Relaxed structures from a DFT study of BH2F adsorbed on Mo(110)

They can include metastable forms and reference structures, such as a clean host or a free molecule. Learned potentials proposed many of the starting structures, and made any amorphous part.

A slab (BFH2Mo64), relaxed in rev-vdW-DF2 with the first 32 atoms held:
68
Lattice="10.9074 0 0 -3.6358 10.2836 0 0 0 22.5" pbc="T T F"
Mo 0 0 6
Mo 2.727 0 6
Mo 5.454 0 6
Mo 8.181 0 6
Mo -0.909 2.571 6
Mo 1.818 2.571 6
Mo 4.545 2.571 6
Mo 7.272 2.571 6
Mo -1.818 5.142 6
Mo 0.909 5.142 6
Mo 3.636 5.142 6
Mo 6.363 5.142 6
Mo -2.727 7.713 6
Mo 0 7.713 6
Mo 2.727 7.713 6
Mo 5.454 7.713 6
Mo 0.909 1.285 8.226
Mo 3.636 1.285 8.226
Mo 6.363 1.285 8.226
Mo 9.089 1.285 8.226
Mo 0 3.856 8.226
Mo 2.727 3.856 8.226
Mo 5.454 3.856 8.226
Mo 8.181 3.856 8.226
Mo -0.909 6.427 8.226
Mo 1.818 6.427 8.226
Mo 4.545 6.427 8.226
Mo 7.272 6.427 8.226
Mo -1.818 8.998 8.226
Mo 0.909 8.998 8.226
Mo 3.636 8.998 8.226
Mo 6.363 8.998 8.226
Mo 8.174 0.004 10.449
Mo -0.894 2.593 10.434
Mo 2.711 7.691 10.434
Mo 10.902 0.007 10.478
Mo 1.822 2.569 10.469
Mo 4.552 2.566 10.468
Mo 7.277 2.569 10.467
Mo 0.909 5.142 10.468
Mo 3.639 5.139 10.469
Mo 6.365 5.14 10.459
Mo 9.087 5.144 10.464
Mo -0.003 7.715 10.464
Mo 5.445 7.716 10.478
Mo 8.174 7.718 10.461
Mo -0.906 10.282 10.459
Mo 1.821 10.279 10.467
Mo 0.923 1.283 12.595
Mo 3.643 1.281 12.602
Mo 6.362 1.286 12.648
Mo 9.057 1.281 12.645
Mo -0.003 3.853 12.597
Mo 2.724 3.858 12.598
Mo 5.46 3.851 12.602
Mo 8.171 3.851 12.603
Mo -0.909 6.427 12.591
Mo 1.821 6.431 12.597
Mo 4.552 6.415 12.595
Mo 7.271 6.425 12.61
Mo -1.816 9 12.61
Mo 0.911 9.009 12.603
Mo 3.63 9.03 12.645
Mo 6.425 8.954 12.616
B 7.891 0.205 14.378
H 9.211 0.593 14.363
H 4.327 9.114 14.363
F 7.416 0.541 15.607

A slab (BFH2Mo64), relaxed in rev-vdW-DF2 with the first 32 atoms held:
68
Lattice="10.9074 0 0 -3.6358 10.2836 0 0 0 22.5" pbc="T T F"
Mo 0 0 6
Mo 2.727 0 6
Mo 5.454 0 6
Mo 8.181 0 6
Mo -0.909 2.571 6
Mo 1.818 2.571 6
Mo 4.545 2.571 6
Mo 7.272 2.571 6
Mo -1.818 5.142 6
Mo 0.909 5.142 6
Mo 3.636 5.142 6
Mo 6.363 5.142 6
Mo -2.727 7.713 6
Mo 0 7.713 6
Mo 2.727 7.713 6
Mo 5.454 7.713 6
Mo 0.909 1.285 8.226
Mo 3.636 1.285 8.226
Mo 6.363 1.285 8.226
Mo 9.089 1.285 8.226
Mo 0 3.856 8.226
Mo 2.727 3.856 8.226
Mo 5.454 3.856 8.226
Mo 8.181 3.856 8.226
Mo -0.909 6.427 8.226
Mo 1.818 6.427 8.226
Mo 4.545 6.427 8.226
Mo 7.272 6.427 8.226
Mo -1.818 8.998 8.226
Mo 0.909 8.998 8.226
Mo 3.636 8.998 8.226
Mo 6.363 8.998 8.226
Mo 2.721 0.004 10.449
Mo 4.56 2.593 10.434
Mo 8.165 7.691 10.434
Mo 5.448 0.007 10.478
Mo -0.902 2.566 10.467
Mo 1.824 2.569 10.467
Mo 7.275 2.568 10.469
Mo -1.814 5.139 10.469
Mo 0.911 5.14 10.459
Mo 3.633 5.144 10.464
Mo 6.363 5.142 10.468
Mo -0.008 7.716 10.478
Mo 2.72 7.718 10.461
Mo 5.451 7.715 10.464
Mo -3.632 10.279 10.467
Mo 4.547 10.282 10.459
Mo 0.907 1.286 12.648
Mo 3.604 1.28 12.645
Mo 6.376 1.283 12.595
Mo 9.097 1.281 12.602
Mo 0.007 3.851 12.602
Mo 2.717 3.852 12.603
Mo 5.451 3.853 12.597
Mo 8.178 3.858 12.598
Mo -0.902 6.415 12.595
Mo 1.817 6.425 12.609
Mo 4.545 6.427 12.591
Mo 7.274 6.431 12.597
Mo -1.824 9.03 12.645
Mo 0.971 8.954 12.616
Mo 3.638 9 12.61
Mo 6.364 9.008 12.603
B 2.435 0.206 14.377
H 3.755 0.594 14.363
H -1.131 9.116 14.364
F 1.956 0.546 15.605

A slab (BFH2Mo64), relaxed in rev-vdW-DF2 with the first 32 atoms held:
68
Lattice="10.9074 0 0 -3.6358 10.2836 0 0 0 22.5" pbc="T T F"
Mo 0 0 6
Mo 2.727 0 6
Mo 5.454 0 6
Mo 8.181 0 6
Mo -0.909 2.571 6
Mo 1.818 2.571 6
Mo 4.545 2.571 6
Mo 7.272 2.571 6
Mo -1.818 5.142 6
Mo 0.909 5.142 6
Mo 3.636 5.142 6
Mo 6.363 5.142 6
Mo -2.727 7.713 6
Mo 0 7.713 6
Mo 2.727 7.713 6
Mo 5.454 7.713 6
Mo 0.909 1.285 8.226
Mo 3.636 1.285 8.226
Mo 6.363 1.285 8.226
Mo 9.089 1.285 8.226
Mo 0 3.856 8.226
Mo 2.727 3.856 8.226
Mo 5.454 3.856 8.226
Mo 8.181 3.856 8.226
Mo -0.909 6.427 8.226
Mo 1.818 6.427 8.226
Mo 4.545 6.427 8.226
Mo 7.272 6.427 8.226
Mo -1.818 8.998 8.226
Mo 0.909 8.998 8.226
Mo 3.636 8.998 8.226
Mo 6.363 8.998 8.226
Mo 5.471 7.722 10.448
Mo 0.002 0.003 10.472
Mo 2.728 -0.001 10.46
Mo 5.452 -0.001 10.456
Mo -0.907 2.572 10.469
Mo 1.82 2.563 10.468
Mo 4.54 2.572 10.464
Mo 7.271 2.57 10.458
Mo 0.909 5.131 10.465
Mo 3.624 5.141 10.473
Mo 6.356 5.148 10.469
Mo 9.087 5.144 10.457
Mo -2.725 7.711 10.459
Mo 0 7.71 10.459
Mo 2.744 7.708 10.47
Mo 4.542 10.281 10.471
Mo 0.907 1.282 12.603
Mo 3.644 1.263 12.597
Mo 6.361 1.293 12.607
Mo 9.093 1.283 12.601
Mo 2.746 3.831 12.634
Mo 5.496 3.823 12.59
Mo -0.02 3.856 12.588
Mo 8.178 3.85 12.605
Mo -0.939 6.43 12.61
Mo 7.288 6.422 12.606
Mo 1.741 6.478 12.646
Mo -1.822 9 12.594
Mo 0.9 9.014 12.606
Mo 3.632 9.017 12.582
Mo 6.362 8.991 12.595
Mo 4.564 6.388 12.661
B 3.109 5.628 14.286
H 2.066 6.386 14.526
H 4.215 6.261 14.556
F 2.997 4.445 15.039

A slab (BFH2Mo64), relaxed in rev-vdW-DF2 with the first 32 atoms held:
68
Lattice="10.9074 0 0 -3.6358 10.2836 0 0 0 22.5" pbc="T T F"
Mo 0 0 6
Mo 2.727 0 6
Mo 5.454 0 6
Mo 8.181 0 6
Mo -0.909 2.571 6
Mo 1.818 2.571 6
Mo 4.545 2.571 6
Mo 7.272 2.571 6
Mo -1.818 5.142 6
Mo 0.909 5.142 6
Mo 3.636 5.142 6
Mo 6.363 5.142 6
Mo -2.727 7.713 6
Mo 0 7.713 6
Mo 2.727 7.713 6
Mo 5.454 7.713 6
Mo 0.909 1.285 8.226
Mo 3.636 1.285 8.226
Mo 6.363 1.285 8.226
Mo 9.089 1.285 8.226
Mo 0 3.856 8.226
Mo 2.727 3.856 8.226
Mo 5.454 3.856 8.226
Mo 8.181 3.856 8.226
Mo -0.909 6.427 8.226
Mo 1.818 6.427 8.226
Mo 4.545 6.427 8.226
Mo 7.272 6.427 8.226
Mo -1.818 8.998 8.226
Mo 0.909 8.998 8.226
Mo 3.636 8.998 8.226
Mo 6.363 8.998 8.226
Mo 5.469 0.022 10.434
Mo 9.074 5.12 10.434
Mo -0.006 7.717 10.449
Mo -0.905 2.568 10.469
Mo 1.821 2.569 10.459
Mo 4.542 2.573 10.464
Mo 7.272 2.571 10.468
Mo 0.901 5.145 10.478
Mo 3.629 5.147 10.461
Mo 6.359 5.144 10.464
Mo -2.723 7.708 10.467
Mo 2.721 7.72 10.478
Mo 5.456 7.711 10.459
Mo -3.629 10.279 10.468
Mo -0.903 10.282 10.467
Mo 4.549 10.281 10.469
Mo 0.916 1.28 12.602
Mo 3.627 1.28 12.603
Mo 6.36 1.282 12.597
Mo 9.087 1.287 12.598
Mo 0.007 3.844 12.595
Mo 2.726 3.853 12.61
Mo 5.454 3.857 12.591
Mo 8.183 3.86 12.597
Mo 1.88 6.384 12.616
Mo 4.547 6.429 12.61
Mo 7.273 6.438 12.603
Mo -0.915 6.459 12.645
Mo -1.819 8.999 12.649
Mo 0.877 8.993 12.645
Mo 3.65 8.996 12.595
Mo 6.37 8.994 12.602
H -0.213 6.542 14.362
B -0.287 7.915 14.378
H 1.032 8.305 14.363
F -0.763 8.252 15.607
